Relaxed surfaces of Sc2OsGa (Fm-3m)

Miller indices refer to the conventional cell with roughly a = 6.5 Å. A slab's termination, or an adsorbate's site, needn't be the most stable one. Unless it was free, the lattice is the bulk crystal's, which may come from another functional.

A (111) slab (8 Ga, 8 Os and 16 Sc atoms), relaxed in r2SCAN:
32
Lattice="4.6098 0 0 0 7.9844 0 0 0 29.9556" pbc="T T F"
Ga 0 0.037 7.736
Sc 2.305 6.504 8.322
Sc 0 2.785 8.362
Os 2.305 1.264 9.329
Os 0 5.373 9.467
Sc 2.305 3.959 10.163
Sc 0 0.027 10.36
Ga 0 2.717 11.157
Ga 2.305 6.582 11.2
Sc 2.305 1.333 12.119
Sc 0 5.316 12.197
Os 0 0.003 13.125
Os 2.305 3.985 13.081
Sc 0 2.672 14.021
Sc 2.305 6.642 14.037
Ga 2.305 1.334 14.924
Ga 0 5.319 15.032
Sc 0 0.012 15.918
Sc 2.305 3.982 15.934
Os 2.305 6.65 16.831
Os 0 2.669 16.874
Sc 2.305 1.337 17.759
Sc 0 5.321 17.837
Ga 0 0.072 18.756
Ga 2.305 3.936 18.798
Sc 2.305 6.627 19.596
Sc 0 2.695 19.793
Os 2.305 1.281 20.488
Os 0 5.389 20.627
Sc 0 0.15 21.633
Sc 2.305 3.868 21.593
Ga 2.305 6.617 22.219

A (111) slab (4 Ga, 4 Os and 8 Sc atoms), relaxed in r2SCAN with the first 6 atoms held:
16
Lattice="4.6098 0 0 -2.3049 3.9922 0 0 0 29.0146" pbc="T T F"
Sc 2.305 1.331 12.155
Os 0 0 13.096
Sc 0 2.661 14.037
Ga 2.305 1.331 14.978
Sc 0 0 15.919
Os 0 2.661 16.86
Ga 0 0 7.699
Sc 0 2.661 8.322
Os 2.305 1.331 9.345
Sc 0 0 10.345
Ga 0 2.661 11.151
Sc 2.305 1.331 17.8
Ga 0 0 18.739
Sc 0 2.661 19.778
Os 2.305 1.331 20.487
Sc 0 0 21.546

A (110) slab (7 Ga, 7 Os and 14 Sc atoms), relaxed in r2SCAN:
28
Lattice="4.6098 0 0 0 6.5193 0 0 0 28.7294" pbc="T T F"
Sc 2.305 1.689 7.369
Sc 2.305 4.83 7.369
Ga 0 0 7.486
Os 0 3.26 7.72
Os 2.305 0 9.684
Ga 2.305 3.26 9.704
Sc 0 1.634 9.784
Sc 0 4.885 9.784
Sc 2.305 1.625 12.046
Sc 2.305 4.895 12.046
Ga 0 0 12.092
Os 0 3.26 12.09
Os 2.305 0 14.365
Sc 0 1.632 14.365
Ga 2.305 3.26 14.365
Sc 0 4.887 14.365
Ga 0 0 16.638
Os 0 3.26 16.639
Sc 2.305 1.625 16.684
Sc 2.305 4.895 16.684
Sc 0 1.634 18.945
Sc 0 4.885 18.945
Os 2.305 0 19.046
Ga 2.305 3.26 19.026
Os 0 3.26 21.009
Ga 0 0 21.243
Sc 2.305 1.689 21.361
Sc 2.305 4.83 21.361

A (331) slab (14 Ga, 14 Os and 28 Sc atoms), relaxed in r2SCAN:
56
Lattice="9.2196 0 0 2.3049 10.0468 0 0 0 25.3693" pbc="T T F"
Ga 2.258 9.65 7.657
Sc 4.871 8.621 7.888
Sc 8.904 8.568 7.851
Os 2.263 7.174 8.439
Sc 4.511 5.423 8.453
Sc 9.311 5.41 8.473
Os 6.886 6.899 8.475
Ga 6.895 3.775 8.879
Ga 2.328 3.624 8.997
Sc 4.638 1.95 9.185
Sc 9.203 2.056 9.205
Os 2.297 0.518 9.788
Os 6.932 0.468 9.751
Sc 6.914 9.02 10.14
Sc 2.327 9.025 10.239
Ga 4.621 7.435 10.422
Ga 9.248 7.459 10.406
Sc 2.305 5.823 10.826
Sc 6.926 5.815 10.814
Os 4.61 4.17 11.073
Os 9.225 4.172 11.128
Sc 6.906 2.609 11.477
Sc 2.316 2.625 11.578
Ga 4.619 1.109 11.903
Ga 9.21 1.175 11.999
Sc 4.614 9.546 12.367
Sc 9.22 9.537 12.36
Os 2.309 7.916 12.71
Os 6.911 7.947 12.659
Sc 4.605 6.317 13.002
Sc 9.219 6.327 13.009
Ga 6.924 4.641 13.37
Ga 2.296 4.708 13.467
Sc 4.599 3.192 13.792
Sc 9.228 3.208 13.892
Os 6.909 1.644 14.242
Os 2.305 1.647 14.297
Sc 6.915 10.041 14.543
Sc 9.208 0.001 14.555
Ga 4.599 8.429 14.947
Ga 9.192 8.405 14.963
Sc 6.893 6.838 15.131
Sc 2.306 6.844 15.229
Os 4.617 5.299 15.582
Os 9.202 5.348 15.618
Sc 6.931 3.761 16.165
Sc 2.277 3.867 16.184
Ga 4.586 2.192 16.373
Ga 9.239 2.042 16.49
Sc 2.404 0.393 16.916
Sc 6.824 0.407 16.896
Os 6.957 8.69 16.931
Os 2.334 8.964 16.894
Sc 4.349 7.243 17.481
Sc 9.535 7.295 17.518
Ga 6.962 6.214 17.712

A (311) slab (14 Ga, 14 Os and 28 Sc atoms), relaxed in r2SCAN:
56
Lattice="7.9844 0 0 2.6615 8.8271 0 0 0 28.6594" pbc="T T F"
Ga 5.102 3.66 7.489
Os 2.571 3.976 7.93
Sc 7.908 4.925 7.943
Sc 6.347 0.314 8.022
Ga 3.891 1.445 8.472
Sc 1.225 2.012 8.853
Sc 2.702 6.33 8.909
Os 6.576 2.754 9.349
Os 8.136 7.171 9.554
Sc 5.498 7.988 9.752
Sc 3.946 3.724 10.072
Ga 9.237 4.397 10.296
Ga 2.72 8.746 10.313
Sc 6.583 5.222 10.778
Sc 5.339 0.819 10.916
Os 2.635 1.57 11.325
Os 4.024 6.114 11.41
Sc 7.975 2.389 11.855
Sc 9.333 6.78 11.891
Ga 6.639 7.587 12.305
Ga 5.383 3.242 12.46
Sc 2.632 4.013 12.848
Sc 4.006 8.448 12.833
Os 7.955 4.785 13.341
Os 6.655 0.41 13.376
Sc 3.973 1.206 13.791
Sc 5.332 5.639 13.859
Ga 1.331 2.006 14.33
Ga 2.661 6.42 14.33
Sc 7.975 7.2 14.801
Sc 6.673 2.806 14.868
Os 3.991 3.602 15.283
Os 5.352 8.054 15.318
Sc 0.03 0 15.811
Sc 9.301 4.392 15.827
Ga 5.263 0.77 16.2
Ga 6.669 5.252 16.354
Sc 2.671 1.624 16.805
Sc 3.975 6.059 16.769
Os 9.283 6.725 17.25
Os 8.011 2.442 17.334
Sc 5.307 3.194 17.744
Sc 6.724 7.618 17.881
Ga 2.603 4.093 18.346
Ga 4.071 8.442 18.363
Sc 6.7 0.289 18.587
Sc 7.81 4.852 18.908
Os 5.172 5.668 19.106
Os 4.07 1.258 19.311
Sc 1.436 2 19.807
Sc 2.621 6.51 19.75
Ga 6.755 2.567 20.188
Sc 4.299 3.698 20.638
Os 0.09 0.037 20.73
Sc 5.399 7.915 20.716
Ga 5.544 0.352 21.17

A (210) slab (16 Ga, 16 Os and 32 Sc atoms), relaxed in r2SCAN:
64
Lattice="6.5193 0 0 0 14.5775 0 0 0 26.562" pbc="T T F"
Ga 0 4.681 7.5
Os 3.26 4.274 7.89
Sc 1.619 2.252 8.148
Sc 4.9 2.252 8.148
Ga 3.26 6.952 8.222
Sc 1.655 9.233 8.246
Sc 4.864 9.233 8.246
Os 0 7.262 8.92
Ga 0 0.098 9.026
Os 3.26 0.16 9.212
Sc 1.697 12.485 9.531
Sc 4.822 12.485 9.531
Sc 1.631 5.133 9.707
Sc 4.889 5.133 9.707
Os 3.26 10.229 10.236
Ga 3.26 2.965 10.285
Ga 0 10.272 10.252
Os 0 2.901 10.39
Sc 1.645 7.985 11.005
Sc 4.875 7.985 11.005
Sc 1.655 0.775 11.184
Sc 4.865 0.775 11.184
Os 0 13.12 11.778
Ga 3.26 13.131 11.823
Ga 0 5.804 11.91
Os 3.26 5.807 11.896
Sc 1.622 10.954 12.498
Sc 4.897 10.954 12.498
Sc 1.634 3.608 12.554
Sc 4.886 3.608 12.554
Ga 3.26 8.749 13.172
Os 0 8.764 13.159
Os 3.26 1.441 13.403
Ga 0 1.455 13.39
Sc 1.626 6.596 14.008
Sc 4.893 6.596 14.008
Sc 1.638 13.828 14.064
Sc 4.881 13.828 14.064
Os 0 4.398 14.666
Ga 3.26 4.4 14.652
Ga 0 11.651 14.739
Os 3.26 11.662 14.784
Sc 1.605 9.429 15.378
Sc 4.914 9.429 15.378
Sc 1.615 2.22 15.557
Sc 4.904 2.22 15.557
Os 3.26 7.303 16.172
Ga 0 7.239 16.277
Ga 3.26 14.51 16.31
Os 0 14.553 16.326
Sc 1.629 5.071 16.855
Sc 4.89 5.071 16.855
Sc 1.562 12.296 17.031
Sc 4.957 12.296 17.031
Os 0 10.044 17.35
Ga 3.26 10.106 17.536
Os 3.26 2.943 17.642
Sc 1.604 0.971 18.316
Sc 4.915 0.971 18.316
Ga 0 3.253 18.34
Sc 1.641 7.952 18.414
Sc 4.879 7.952 18.414
Os 0 5.93 18.672
Ga 3.26 5.523 19.062
